Relaxed point defects in Mg2ZnSeS2 (Cmc21)

Each is one defect in a periodic cell, named by the atoms that it adds and removes. Nearby atoms may have rearranged, and its site needn't be the most stable one. Unless it was free, the lattice is the bulk crystal's, which may come from another functional.

One interstitial Be atom (BeMg16S16Se8Zn8, charge +2), relaxed in r2SCAN:
49
Lattice="0 6.9709 -6.5319 0 6.9709 6.5319 11.9913 0 0" pbc="T T T"
Se 0.016 4.605 -4.156
Se 5.93 8 -4.183
S 4.041 4.62 -4.058
S 7.955 4.698 -4.064
S 2.01 8.089 -4.09
S 10.064 8.331 -4.094
Zn 5.967 5.7 -3.322
Mg 9.959 5.808 -3.273
Mg 2.085 5.796 -3.231
Zn 0.238 9.14 -3.182
Mg 3.953 9.281 -3.219
Mg 7.845 9.177 -3.135
Se 11.985 2.371 -0.904
Se 5.988 5.845 -0.87
Se 5.999 12.806 -0.871
S 4.031 2.268 -0.816
S 7.931 2.278 -0.823
S 1.971 5.778 -0.783
S 10.035 5.813 -0.84
S 4.026 9.249 -0.788
Se 0.001 9.343 -0.821
S 1.966 12.733 -0.811
S 10.043 12.736 -0.756
S 7.927 9.241 -0.746
Zn 0.005 4.708 -0.262
Mg 9.926 1.115 -0.096
Zn 5.974 1.209 -0.101
Mg 8.047 4.596 -0.098
Zn 5.954 8.152 -0.091
Zn 0.034 11.682 -0.068
Mg 2.047 1.106 -0.019
Mg 3.952 4.568 -0.018
Mg 2.059 8.073 0.045
Mg 9.929 8.09 0.033
Mg 3.942 11.546 0.037
Mg 8.046 11.552 0.023
Be 10.055 3.398 2.273
Se 11.921 4.505 2.317
S 8.339 4.426 2.4
Se 6.002 8.058 2.365
S 3.974 4.613 2.452
S 1.932 8.106 2.483
S 10.034 8.205 2.468
Zn 0.015 9.257 3.17
Mg 2.037 5.833 3.306
Zn 5.575 5.951 3.34
Mg 3.929 9.301 3.273
Mg 8.028 9.356 3.269
Mg 9.99 6 3.376

One interstitial Be atom (BeMg16S16Se8Zn8), loosely relaxed in r2SCAN:
49
Lattice="0 6.9709 -6.5319 0 6.9709 6.5319 11.9913 0 0" pbc="T T T"
Se 5.996 8.108 -4.213
Se 0.001 4.471 -4.095
S 4.051 4.705 -4.094
S 7.946 4.707 -4.094
S 1.97 8.163 -4.109
S 10.025 8.165 -4.108
Zn 0.002 9.246 -3.453
Zn 5.999 5.796 -3.388
Mg 1.995 5.831 -3.339
Mg 10.001 5.833 -3.339
Mg 3.952 9.358 -3.303
Mg 8.041 9.358 -3.305
Se 0 2.371 -1.045
Se 0 9.372 -0.999
Se 5.997 12.869 -0.95
S 4.04 2.33 -0.859
S 7.953 2.332 -0.86
S 1.972 5.827 -0.873
S 10.021 5.83 -0.874
Se 5.996 5.893 -0.933
S 4.05 9.288 -0.852
S 7.943 9.291 -0.855
S 1.993 12.739 -0.782
S 10.006 12.737 -0.779
Zn 0.001 4.732 -0.234
Zn 5.997 1.25 -0.14
Mg 3.945 4.644 -0.051
Mg 8.049 4.647 -0.052
Mg 2.03 8.137 -0.072
Mg 9.961 8.139 -0.073
Zn 5.997 8.199 -0.121
Mg 2.076 1.178 -0.005
Mg 9.916 1.177 -0.005
Mg 4.016 11.564 0.01
Mg 7.979 11.567 0.01
Zn 0.004 11.549 0.08
Se 0.002 4.542 2.211
Se 5.997 8.113 2.34
S 4.036 4.701 2.41
S 7.963 4.7 2.408
S 1.911 8.238 2.37
S 10.081 8.24 2.369
Zn 6.001 5.785 3.114
Mg 2.026 5.894 3.127
Mg 9.972 5.896 3.126
Mg 3.917 9.366 3.217
Mg 8.076 9.367 3.218
Be 0.001 8.5 3.293
Zn 0.002 6.706 4.66

One interstitial Be atom (BeMg16S16Se8Zn8, charge +1, atomic moments summing to 0.5 μB), loosely relaxed in r2SCAN:
49
Lattice="0 6.9709 -6.5319 0 6.9709 6.5319 11.9913 0 0" pbc="T T T"
Se 5.997 8.082 -4.223
Se 0.002 4.415 -4.114
S 4.04 4.678 -4.121
S 7.955 4.679 -4.122
S 1.955 8.118 -4.096
S 10.038 8.118 -4.097
Zn 5.998 5.77 -3.418
Zn 0.001 9.197 -3.41
Mg 2.035 5.798 -3.292
Mg 9.96 5.799 -3.293
Mg 3.953 9.314 -3.294
Mg 8.041 9.315 -3.295
Se 0.001 2.349 -1.071
Se 5.997 5.894 -0.963
Se 0.002 9.334 -0.96
Se 5.998 12.859 -0.969
S 4.052 2.321 -0.874
S 7.941 2.321 -0.874
S 1.964 5.79 -0.832
S 10.029 5.792 -0.833
S 4.028 9.279 -0.84
S 7.965 9.281 -0.842
S 1.934 12.776 -0.828
S 10.064 12.775 -0.827
Zn 5.997 1.234 -0.144
Mg 3.979 4.624 -0.052
Mg 8.016 4.624 -0.053
Zn 0 4.773 -0.128
Zn 5.998 8.203 -0.144
Mg 2.118 1.187 0.018
Mg 9.876 1.187 0.017
Mg 2.039 8.111 -0.022
Mg 9.954 8.113 -0.023
Zn 0.004 11.549 -0.005
Mg 4.003 11.574 -0.025
Mg 7.994 11.575 -0.026
Se 0.002 4.529 2.289
Se 5.997 8.078 2.315
S 4.045 4.659 2.405
S 7.952 4.659 2.404
S 1.839 8.234 2.448
S 10.152 8.234 2.447
Mg 2.068 5.836 3.131
Zn 5.999 5.76 3.102
Mg 9.928 5.837 3.132
Be 0 9.195 3.072
Mg 3.934 9.339 3.205
Mg 8.059 9.34 3.205
Zn 0.003 6.946 4.627
